Relaxed structures from a DFT study of an O vacancy near the interface of amorphous Al2O3 on amorphous In3GaZn2O8

They can include metastable forms and reference structures, such as a clean host or a free molecule. Learned potentials proposed many of the starting structures, and made any amorphous part.

A periodic cell (Al52Ga10In30O157Zn20, charge +2), relaxed in r2SCAN:
269
Lattice="11 0 0 0 11 0 0 0 26.1985" pbc="T T T"
O 0.395 10.187 0.203
In 8.367 3.559 0.342
O 7.563 9.486 0.312
In 2.589 3.82 0.558
O 5.647 7.158 0.665
Zn 6.86 0.232 0.8
Zn 3.596 0.478 0.756
Ga 5.791 5.268 1.052
O 9.256 5.279 1.074
In 3.565 7.524 1.099
In 9.431 9.219 1.147
O 6.022 3.222 1.165
In 0.144 6.137 1.243
O 1.405 7.849 1.166
Zn 0.048 2.527 1.537
O 3.905 5.255 1.462
O 3.351 9.771 1.679
O 9.191 2.331 1.799
Zn 1.424 9.845 1.916
O 3.386 2.125 1.968
O 1.072 4.088 2.113
O 5.888 0.153 2.501
O 0.886 0.931 2.528
O 9.364 7.636 2.595
O 8.979 10.591 2.694
In 5.457 2.185 2.821
O 6.553 5.566 2.807
Zn 8.516 5.777 2.812
O 4.138 7.407 3.174
Zn 4.163 5.053 3.402
Ga 10.478 0.204 3.546
Ga 2.368 1.623 3.468
O 0.755 6.65 3.454
In 4.376 9.639 3.497
Zn 8.922 2.679 3.657
O 0.449 9.568 3.693
O 9.514 4.48 4.022
Ga 10.477 7.905 4.004
O 7.233 1.921 4.091
In 0.748 4.637 4.092
Zn 2.503 7.188 4.249
In 7.381 10.716 4.244
O 3.371 0.325 4.323
O 4.834 3.495 4.344
O 6.162 9.032 4.293
In 6.216 7.002 4.369
O 1.743 2.792 4.738
O 2.765 5.34 4.764
O 10.143 1.423 4.867
O 8.146 6.741 5.217
O 3.026 8.707 5.328
Zn 1.282 9.478 5.524
O 8.802 9.976 5.68
In 6.106 2.458 5.798
O 10.779 7.956 5.816
O 6.159 0.352 5.985
In 9.044 4.958 6.038
Zn 4.037 0.268 6.137
O 0.229 4.791 6.148
Zn 0.43 2.653 6.216
In 3.083 3.905 6.2
O 5.217 6.558 6.174
O 4.181 2.16 6.61
O 7.371 3.821 6.701
In 9.762 0.438 6.817
In 8.759 8.146 6.814
O 0.728 10.591 6.977
Zn 0.416 6.489 7.079
In 4.022 8.008 7.122
Zn 5.983 5.241 7.343
O 9.901 2.499 7.435
O 4.269 10.079 7.628
O 1.802 2.891 7.659
O 9.46 6.249 7.698
O 1.792 7.654 7.839
O 7.063 8.593 7.937
O 4.168 4.571 8.017
In 6.433 10.668 7.985
Ga 0.857 9.307 8.288
O 8.387 0.43 8.397
O 5.996 1.75 8.726
In 3.829 2.481 8.675
In 7.892 2.731 8.693
O 10.107 8.938 8.756
O 6.783 4.876 9.071
In 0.268 2.976 9.164
O 4.407 7.815 9.209
Zn 8.627 5.542 9.341
O 9.383 3.795 9.827
Zn 2.236 7.381 9.819
O 1.814 9.485 9.849
In 3.945 9.949 9.831
O 3.281 0.926 9.895
O 10.907 1.029 9.887
In 6.547 8.063 9.91
In 4.81 5.16 10.059
O 6.07 10.14 10.117
In 9.164 0.043 10.325
O 1.806 3.65 10.389
O 8.463 7.152 10.445
Ga 10.122 7.972 10.366
Zn 1.524 0.343 10.582
O 4.56 3.17 10.65
O 0.478 6.795 10.609
Zn 5.915 1.63 10.795
O 7.911 1.649 10.854
O 3.172 6.232 11.063
O 5.967 6.457 11.225
O 9.844 9.462 11.522
Ga 2.978 2.722 11.597
In 1.386 5.24 11.857
In 9.045 2.974 11.976
O 3.715 9.486 11.971
O 2.018 1.255 12.223
Zn 7.795 6.42 12.205
In 4.461 7.433 12.325
O 10.786 3.919 12.425
O 5.289 1.226 12.604
O 7.854 4.565 12.63
O 6.223 8.575 12.672
Zn 5.491 10.343 12.753
O 2.876 4.036 12.866
O 9.965 1.306 13.193
Ga 9.902 8.948 13.32
Ga 0.781 1.411 13.55
O 8.668 7.569 13.524
In 2.433 9.447 13.621
O 0.604 8.354 13.705
O 0.866 5.633 14
O 3.356 7.513 14.004
Ga 5.871 2.007 14.15
Al 10.91 4.197 14.152
O 5.642 3.852 14.261
Al 7.462 4.214 14.314
O 7.702 2.394 14.355
Zn 3.816 4.451 14.397
O 1.297 10.944 14.535
In 7.097 8.537 14.584
O 6.33 10.498 14.64
O 0.869 2.833 14.711
O 9.398 9.926 14.824
Al 0.726 7.07 14.929
O 9.391 4.485 15.012
In 9.121 1.067 15.189
O 7.236 5.701 15.365
O 3.046 9.395 15.693
O 10.185 7.248 15.844
O 5.228 1.584 15.896
O 4.026 5.775 15.9
Al 8.939 5.97 15.94
Al 3.613 7.645 15.851
O 5.596 7.7 15.937
O 1.893 6.889 16.206
Al 1.797 10.528 16.238
Al 6.119 0.08 16.273
O 2.978 3.528 16.254
Al 9.751 8.953 16.311
Al 5.737 5.873 16.408
Al 1.19 2.636 16.479
O 8.059 8.48 16.616
O 10.347 2.066 16.682
Al 2.345 5.199 16.678
O 7.8 0.418 16.776
O 2.025 1.142 16.86
Al 4.523 2.88 16.928
O 0.272 9.723 16.926
O 0.615 4.316 17.019
O 5.71 4.196 17.233
Al 9.754 3.591 17.407
O 5.482 9.87 17.388
O 8.868 5.176 17.524
Al 6.519 8.3 17.487
O 8.017 2.899 17.834
O 3.836 7.779 17.847
O 6.598 6.436 17.972
Al 7.247 4.475 18.117
O 2.577 10.273 18.215
Al 7.901 1.238 18.338
Al 4.076 9.429 18.346
O 4.185 2.031 18.422
O 2.524 5.323 18.427
Al 2.521 1.143 18.689
Al 0.819 9.636 18.662
O 1.405 2.588 18.789
Al 2.693 6.983 18.927
Al 1.101 4.389 19.082
O 6.459 0.629 19.188
O 10.172 3.519 19.211
O 1.31 8.017 19.159
O 6.818 8.591 19.244
O 10.14 9.12 19.282
O 9.31 0.906 19.371
Al 10.869 1.874 19.535
O 0.036 5.764 19.508
O 0.773 0.226 19.556
Al 7.207 6.861 19.682
Al 5.044 1.577 19.937
O 7.486 4.772 19.877
Al 10.656 7.469 19.923
Al 9.416 5.073 19.999
O 8.914 6.846 20.041
O 4.527 9.409 20.144
Al 6.377 10.036 20.299
Al 9.47 10.381 20.274
O 3.337 0.914 20.399
O 3.44 6.824 20.515
O 5.876 2.888 20.93
O 1.884 4.321 20.855
O 5.932 6.449 20.869
O 7.966 10.24 21.1
O 0.439 1.933 21.274
Al 6.112 4.699 21.29
Al 4.817 7.817 21.271
Al 0.948 0.22 21.439
O 5.549 0.409 21.417
Al 3.783 10.521 21.495
Al 2.955 5.531 21.599
O 0.14 7.48 21.641
O 2.073 9.862 21.573
O 9.75 4.726 21.723
O 10.409 10.442 21.751
O 6.159 8.816 21.982
Al 1.414 3.118 22.05
Al 6.434 1.759 22.241
O 4.372 4.63 22.201
Al 1.705 8.183 22.395
Al 0.147 5.807 22.535
O 3.638 8.301 22.583
O 8.129 2.189 22.696
Al 7.575 9.534 22.664
O 7.154 4.823 22.813
O 1.926 6.349 22.763
Al 8.713 3.92 22.902
O 2.796 2.436 22.981
O 0.69 4.094 23.258
O 3.957 10.923 23.337
Al 10.479 10.034 23.445
O 1 0.453 23.47
Al 4.152 3.448 23.502
O 9.011 8.906 23.505
O 7.046 0.007 23.655
O 5.593 2.41 23.682
Al 2.639 0.913 23.888
O 0.754 8.831 23.89
O 10.18 6.014 24.003
O 5.043 6.445 24.14
Al 8.348 1.245 24.231
Al 6.589 5.753 24.235
Al 4.159 7.905 24.201
Al 5.388 10.778 24.37
Al 9.337 7.424 24.492
O 9.801 0.324 24.581
O 9.283 3.593 24.564
Al 10.998 4.136 24.848
O 5.402 9.082 24.848
O 7.621 7.096 24.851
Al 0.484 0.765 25.333
O 4.05 3.45 25.29
O 2.851 8.093 25.355
O 2.318 0.852 25.583
Al 5.725 2.641 25.589
O 6.615 4.592 25.581
Al 1.065 8.515 25.642
O 7.476 1.801 25.674
O 5.199 0.79 25.834
O 0.336 2.507 25.786
Al 6.591 8.194 25.828
O 1.108 5.088 25.872
O 10.274 7.864 25.94

A periodic cell (Al52Ga10In30O157Zn20, charge +2), relaxed in r2SCAN:
269
Lattice="11 0 0 0 11 0 0 0 26.1985" pbc="T T T"
O 0.389 10.19 0.182
In 8.355 3.57 0.336
O 7.541 9.491 0.299
In 2.569 3.81 0.547
O 5.632 7.154 0.654
Zn 6.865 0.25 0.798
Zn 3.598 0.5 0.753
Ga 5.769 5.259 1.035
O 9.245 5.277 1.093
In 3.551 7.525 1.076
In 9.415 9.227 1.115
O 6.007 3.214 1.164
In 0.131 6.139 1.237
O 1.396 7.857 1.155
Zn 0.031 2.531 1.524
O 3.884 5.248 1.455
O 3.346 9.787 1.657
O 9.175 2.328 1.785
Zn 1.421 9.858 1.887
O 3.385 2.141 1.977
O 1.062 4.074 2.117
O 5.891 0.187 2.499
O 0.88 0.931 2.505
O 9.336 7.649 2.571
O 8.959 10.613 2.641
In 5.449 2.214 2.848
O 6.532 5.544 2.772
Zn 8.493 5.785 2.833
O 4.112 7.422 3.141
Zn 4.104 5.013 3.385
O 0.735 6.634 3.423
Ga 10.458 0.201 3.504
Ga 2.351 1.621 3.458
In 4.347 9.652 3.482
Zn 8.912 2.671 3.638
O 0.443 9.574 3.662
Ga 10.483 7.919 3.943
O 9.49 4.466 4.029
O 7.216 1.96 4.124
In 0.71 4.623 4.095
Zn 2.49 7.168 4.222
In 7.349 10.735 4.202
O 3.389 0.351 4.313
In 6.131 7.007 4.273
O 6.14 9.042 4.258
O 4.826 3.515 4.394
O 1.734 2.778 4.741
O 2.711 5.32 4.74
O 10.138 1.418 4.833
O 8.047 6.655 5.144
O 2.982 8.713 5.279
Zn 1.237 9.444 5.521
O 8.817 9.948 5.548
O 10.727 7.937 5.763
In 6.118 2.463 5.861
O 6.178 0.353 5.992
In 9.001 4.933 6.042
O 5.07 6.558 6.026
Zn 4.038 0.259 6.131
Zn 0.444 2.641 6.226
In 3.103 3.884 6.173
O 0.183 4.769 6.157
O 4.186 2.135 6.631
In 8.672 8.103 6.642
In 9.763 0.374 6.727
O 7.352 3.829 6.856
O 0.709 10.565 6.968
Zn 0.369 6.491 7.062
In 3.961 8.009 7.07
Zn 5.917 5.327 7.218
O 9.924 2.412 7.428
O 9.425 6.292 7.646
O 4.244 10.06 7.612
O 1.806 2.896 7.662
O 7.013 8.569 7.747
O 1.719 7.676 7.814
O 4.19 4.548 7.975
In 6.418 10.607 7.976
O 8.414 0.326 8.332
Ga 0.835 9.323 8.323
In 8.056 2.488 8.65
O 6.06 1.747 8.741
In 3.846 2.493 8.684
O 6.626 5.701 8.93
O 10.099 9.04 8.892
O 4.318 7.723 9.137
In 0.29 2.989 9.181
Zn 8.585 5.536 9.278
O 9.321 3.8 9.747
In 6.541 7.808 9.674
Zn 2.224 7.402 9.808
O 1.851 9.51 9.842
In 3.987 9.907 9.84
O 3.369 0.924 9.915
O 10.934 1.054 9.926
In 4.728 5.28 10.017
O 6.101 9.924 10.027
In 9.251 10.908 10.252
O 1.849 3.666 10.373
Ga 10.119 7.937 10.42
O 8.482 7.112 10.464
Zn 1.585 0.372 10.575
O 4.606 3.249 10.615
O 0.486 6.768 10.58
O 7.994 1.558 10.801
Zn 5.971 1.715 10.794
O 3.146 6.284 11.096
O 5.93 6.438 11.322
Ga 3.033 2.752 11.594
O 9.879 9.425 11.581
In 1.397 5.251 11.861
In 9.048 2.91 11.989
O 3.727 9.496 11.981
O 2.058 1.29 12.219
Zn 7.762 6.422 12.22
O 10.791 3.901 12.384
In 4.485 7.453 12.379
O 5.343 1.238 12.568
O 7.865 4.53 12.602
Zn 5.52 10.354 12.744
O 6.213 8.594 12.775
O 2.898 4.055 12.864
O 9.992 1.304 13.217
Ga 9.9 8.912 13.359
Ga 0.811 1.422 13.541
O 8.665 7.534 13.567
In 2.438 9.446 13.629
O 0.613 8.356 13.739
O 0.847 5.636 13.983
O 3.332 7.514 14.025
Al 10.901 4.191 14.116
Ga 5.902 1.962 14.165
O 7.727 2.38 14.341
O 5.654 3.812 14.259
Al 7.464 4.2 14.292
Zn 3.845 4.444 14.398
O 1.32 10.959 14.535
In 7.12 8.583 14.623
O 0.88 2.85 14.698
O 6.359 10.575 14.651
O 9.392 9.912 14.848
Al 0.735 7.06 14.94
O 9.392 4.484 14.984
In 9.134 1.056 15.2
O 7.231 5.682 15.356
O 3.054 9.401 15.709
O 5.235 1.591 15.917
O 4.036 5.775 15.898
Al 8.939 5.966 15.911
O 10.193 7.243 15.86
Al 3.616 7.648 15.861
O 5.602 7.706 15.951
O 1.898 6.879 16.218
Al 1.804 10.537 16.242
Al 6.132 0.098 16.302
O 2.985 3.529 16.253
Al 9.761 8.945 16.336
Al 5.746 5.877 16.406
Al 1.192 2.644 16.463
O 8.063 8.488 16.641
O 10.355 2.074 16.676
Al 2.36 5.195 16.683
O 7.816 0.42 16.798
O 2.022 1.152 16.867
Al 4.528 2.889 16.936
O 0.281 9.729 16.931
O 0.625 4.314 17.031
O 5.712 4.203 17.241
Al 9.759 3.594 17.409
O 5.487 9.875 17.395
O 8.873 5.175 17.503
Al 6.518 8.299 17.498
O 8.021 2.903 17.838
O 3.837 7.783 17.852
O 6.606 6.436 17.974
Al 7.255 4.482 18.111
O 2.579 10.284 18.223
Al 4.075 9.435 18.344
Al 7.905 1.248 18.352
O 4.182 2.041 18.429
O 2.535 5.321 18.433
Al 2.521 1.153 18.694
Al 0.824 9.643 18.666
O 1.408 2.59 18.814
Al 2.692 6.985 18.926
Al 1.103 4.391 19.077
O 6.457 0.635 19.191
O 10.171 3.523 19.213
O 1.312 8.022 19.16
O 6.814 8.589 19.253
O 10.139 9.122 19.277
O 9.31 0.915 19.384
Al 10.87 1.88 19.545
O 0.037 5.767 19.504
O 0.768 0.228 19.564
Al 7.21 6.859 19.684
Al 5.04 1.58 19.94
O 7.491 4.776 19.875
Al 10.657 7.471 19.918
Al 9.419 5.075 20
O 8.916 6.848 20.041
O 4.526 9.414 20.143
Al 6.375 10.04 20.298
Al 9.471 10.383 20.274
O 3.336 0.917 20.405
O 3.44 6.828 20.513
O 5.876 2.891 20.929
O 1.878 4.33 20.86
O 5.931 6.45 20.868
O 7.966 10.241 21.098
O 0.431 1.935 21.286
Al 6.11 4.7 21.285
Al 4.818 7.821 21.264
Al 0.945 0.222 21.442
O 5.548 0.411 21.42
Al 3.78 10.521 21.495
Al 2.955 5.536 21.597
O 0.14 7.479 21.637
O 2.068 9.865 21.572
O 9.751 4.728 21.724
O 10.407 10.441 21.753
Al 1.413 3.123 22.05
O 6.156 8.817 21.983
Al 6.43 1.762 22.24
O 4.371 4.632 22.197
Al 1.703 8.187 22.388
Al 0.151 5.808 22.529
O 3.637 8.308 22.574
O 8.125 2.19 22.695
Al 7.572 9.536 22.661
O 7.151 4.824 22.808
O 1.929 6.355 22.764
Al 8.708 3.921 22.897
O 2.794 2.439 22.978
O 0.692 4.1 23.259
O 3.952 10.926 23.338
Al 10.474 10.034 23.445
O 0.999 0.453 23.475
Al 4.149 3.451 23.498
O 9.006 8.905 23.503
O 7.042 0.006 23.656
O 5.589 2.413 23.68
Al 2.638 0.919 23.888
O 0.747 8.831 23.881
O 10.185 6.014 24.002
O 5.036 6.444 24.136
Al 8.339 1.243 24.228
Al 6.582 5.751 24.228
Al 4.152 7.904 24.19
Al 5.384 10.775 24.368
Al 9.329 7.42 24.483
O 9.794 0.326 24.577
O 9.273 3.607 24.562
Al 10.986 4.154 24.84
O 7.614 7.091 24.847
O 5.39 9.079 24.841
Al 0.479 0.774 25.323
O 4.041 3.451 25.287
O 2.84 8.091 25.34
O 2.314 0.873 25.585
Al 5.717 2.639 25.585
O 6.6 4.587 25.573
Al 1.056 8.514 25.63
O 7.472 1.806 25.67
O 5.196 0.791 25.829
O 0.329 2.518 25.777
Al 6.578 8.191 25.819
O 1.098 5.095 25.873
O 10.266 7.862 25.93

A periodic cell (Al52Ga10In30O157Zn20, charge +1, net moment 1 μB), relaxed in r2SCAN:
269
Lattice="11 0 0 0 11 0 0 0 26.1985" pbc="T T T"
O 0.396 10.188 0.165
In 8.338 3.581 0.342
O 7.542 9.501 0.283
In 2.571 3.811 0.551
O 5.617 7.161 0.631
Zn 6.877 0.262 0.805
Zn 3.601 0.498 0.756
Ga 5.763 5.267 1.03
O 9.235 5.293 1.067
In 3.539 7.529 1.077
O 1.386 7.852 1.139
In 9.411 9.221 1.116
O 6.002 3.22 1.153
In 0.133 6.127 1.237
O 3.879 5.255 1.444
Zn 0.027 2.529 1.528
O 3.341 9.78 1.65
O 9.169 2.34 1.779
Zn 1.415 9.856 1.887
O 3.373 2.145 1.961
O 1.052 4.083 2.106
O 5.878 0.195 2.483
O 0.874 0.93 2.496
O 9.332 7.652 2.568
O 8.953 10.624 2.621
In 5.439 2.223 2.844
O 6.535 5.556 2.754
Zn 8.495 5.79 2.824
O 4.102 7.411 3.14
Zn 4.108 5.045 3.389
O 0.731 6.637 3.414
Ga 10.449 0.2 3.502
Ga 2.346 1.622 3.453
In 4.338 9.648 3.485
Zn 8.913 2.678 3.641
O 0.436 9.575 3.656
Ga 10.477 7.917 3.947
O 9.491 4.477 4.015
O 7.213 1.961 4.109
In 0.709 4.627 4.094
Zn 2.481 7.177 4.236
O 6.146 9.039 4.228
In 7.344 10.738 4.196
O 3.385 0.353 4.305
In 6.138 7.004 4.283
O 4.825 3.532 4.383
O 1.734 2.783 4.733
O 2.702 5.327 4.741
O 10.136 1.425 4.825
O 8.059 6.663 5.14
O 2.985 8.725 5.281
Zn 1.236 9.455 5.52
O 8.823 9.946 5.532
O 10.74 7.939 5.766
In 6.123 2.469 5.85
O 6.175 0.352 5.987
In 9 4.934 6.04
O 5.071 6.559 6.034
Zn 4.041 0.26 6.126
Zn 0.45 2.645 6.226
In 3.11 3.892 6.173
O 0.179 4.766 6.158
O 4.189 2.138 6.624
In 8.674 8.108 6.642
In 9.761 0.378 6.718
O 7.356 3.827 6.868
O 0.707 10.566 6.978
Zn 0.374 6.488 7.063
In 3.959 8.009 7.082
Zn 5.919 5.316 7.218
O 9.936 2.41 7.438
O 4.241 10.067 7.62
O 1.816 2.895 7.664
O 9.43 6.3 7.65
O 1.72 7.672 7.831
O 7.018 8.577 7.756
O 4.194 4.547 7.988
In 6.414 10.612 7.979
O 8.413 0.329 8.328
Ga 0.835 9.319 8.328
In 8.053 2.49 8.643
In 3.859 2.486 8.68
O 6.051 1.736 8.754
O 6.625 5.713 8.933
O 10.1 9.046 8.916
In 0.294 2.988 9.173
O 4.317 7.731 9.158
Zn 8.583 5.537 9.27
In 6.544 7.81 9.681
O 9.32 3.801 9.765
Zn 2.227 7.399 9.819
In 3.984 9.916 9.841
O 3.356 0.936 9.934
O 1.848 9.515 9.853
O 10.916 1.076 9.977
In 4.731 5.278 10.018
O 6.1 9.926 10.045
In 9.243 10.896 10.247
O 1.84 3.662 10.388
Ga 10.121 7.933 10.434
O 8.486 7.103 10.48
Zn 1.571 0.37 10.582
O 4.609 3.248 10.625
O 0.494 6.772 10.613
O 7.992 1.555 10.81
Zn 5.977 1.722 10.801
O 3.149 6.278 11.111
O 5.937 6.421 11.341
Ga 3.033 2.735 11.585
O 9.878 9.419 11.599
In 1.402 5.242 11.872
In 9.074 2.919 11.952
O 3.732 9.495 11.99
O 2.062 1.276 12.236
Zn 7.766 6.405 12.226
O 10.796 3.91 12.415
In 4.488 7.452 12.376
O 5.348 1.233 12.579
O 7.894 4.518 12.639
Zn 5.532 10.35 12.722
O 6.222 8.591 12.776
O 2.894 4.031 12.871
O 9.992 1.319 13.236
Ga 9.902 8.896 13.367
Ga 0.813 1.421 13.549
O 8.67 7.513 13.591
In 2.439 9.444 13.627
O 0.616 8.348 13.757
O 0.863 5.623 14.018
O 3.339 7.515 14.028
Al 10.909 4.182 14.146
Ga 5.904 1.948 14.176
O 5.655 3.802 14.272
Al 7.467 4.178 14.315
O 7.719 2.369 14.397
Zn 3.849 4.437 14.39
O 1.313 10.949 14.54
In 7.125 8.584 14.622
O 0.887 2.838 14.72
O 6.362 10.57 14.657
O 9.391 9.902 14.854
Al 0.742 7.055 14.958
O 9.414 4.461 15.052
In 9.147 1.05 15.208
O 7.238 5.662 15.377
O 3.059 9.399 15.713
O 5.234 1.581 15.932
O 4.037 5.768 15.894
Al 8.94 5.97 15.932
O 10.202 7.238 15.882
Al 3.622 7.646 15.858
O 5.606 7.697 15.949
O 1.908 6.883 16.234
Al 1.805 10.531 16.239
Al 6.14 0.092 16.307
O 2.987 3.522 16.265
Al 9.762 8.94 16.343
Al 5.744 5.869 16.408
Al 1.202 2.636 16.484
O 8.067 8.47 16.645
O 10.366 2.062 16.699
Al 2.366 5.191 16.681
O 7.826 0.406 16.806
O 2.034 1.14 16.87
Al 4.528 2.881 16.942
O 0.283 9.728 16.934
O 0.63 4.317 17.031
O 5.706 4.199 17.252
Al 9.76 3.603 17.381
O 5.492 9.867 17.395
O 8.874 5.187 17.532
Al 6.518 8.29 17.497
O 8.022 2.906 17.822
O 3.846 7.777 17.853
O 6.6 6.431 17.978
Al 7.253 4.48 18.113
O 2.583 10.276 18.232
Al 7.907 1.252 18.349
Al 4.079 9.43 18.342
O 4.181 2.037 18.438
O 2.539 5.318 18.432
Al 2.523 1.145 18.698
Al 0.829 9.643 18.667
O 1.412 2.59 18.797
Al 2.693 6.982 18.921
Al 1.1 4.392 19.066
O 6.458 0.637 19.184
O 10.175 3.524 19.195
O 1.312 8.02 19.156
O 6.815 8.586 19.252
O 10.14 9.125 19.275
O 9.309 0.918 19.382
Al 10.869 1.882 19.527
O 0.039 5.771 19.491
O 0.769 0.233 19.555
Al 7.209 6.856 19.684
Al 5.04 1.577 19.945
O 7.487 4.772 19.875
Al 10.656 7.471 19.911
Al 9.419 5.074 19.977
O 8.916 6.847 20.033
O 4.527 9.411 20.14
Al 6.374 10.039 20.294
Al 9.47 10.386 20.27
O 3.331 0.914 20.41
O 3.438 6.828 20.511
O 5.877 2.886 20.93
O 1.873 4.331 20.852
O 5.93 6.448 20.866
O 7.964 10.245 21.091
O 0.431 1.94 21.27
Al 6.11 4.697 21.284
Al 4.818 7.819 21.265
Al 0.945 0.229 21.441
O 5.548 0.408 21.411
Al 3.775 10.511 21.494
Al 2.95 5.536 21.592
O 0.137 7.48 21.628
O 2.061 9.861 21.557
O 9.754 4.725 21.701
O 10.406 10.447 21.745
Al 1.406 3.126 22.044
O 6.158 8.82 21.976
Al 6.437 1.753 22.242
O 4.367 4.629 22.185
Al 1.697 8.188 22.381
Al 0.139 5.809 22.525
O 3.633 8.32 22.566
O 8.129 2.204 22.68
Al 7.566 9.55 22.659
O 7.153 4.832 22.803
O 1.921 6.355 22.757
Al 8.714 3.936 22.89
O 2.79 2.447 22.97
O 0.678 4.098 23.253
O 3.953 10.932 23.328
Al 10.468 10.036 23.437
O 1.006 0.459 23.457
Al 4.149 3.454 23.491
O 8.998 8.915 23.494
O 7.041 0.033 23.637
O 5.587 2.416 23.671
Al 2.642 0.927 23.881
O 0.743 8.835 23.868
O 10.141 6.014 23.97
O 5.03 6.454 24.098
Al 8.357 1.279 24.225
Al 6.575 5.762 24.219
Al 4.15 7.915 24.184
Al 5.386 10.79 24.363
Al 9.316 7.427 24.475
O 9.799 0.335 24.562
O 9.273 3.579 24.553
Al 10.989 4.112 24.845
O 7.601 7.105 24.837
O 5.392 9.091 24.824
Al 0.487 0.763 25.321
O 4.037 3.456 25.275
O 2.836 8.096 25.328
O 2.32 0.867 25.574
Al 5.712 2.643 25.581
O 6.592 4.596 25.559
Al 1.05 8.516 25.622
O 7.469 1.813 25.663
O 5.192 0.8 25.82
O 0.329 2.501 25.774
Al 6.572 8.205 25.815
O 1.089 5.083 25.857
O 10.26 7.87 25.911
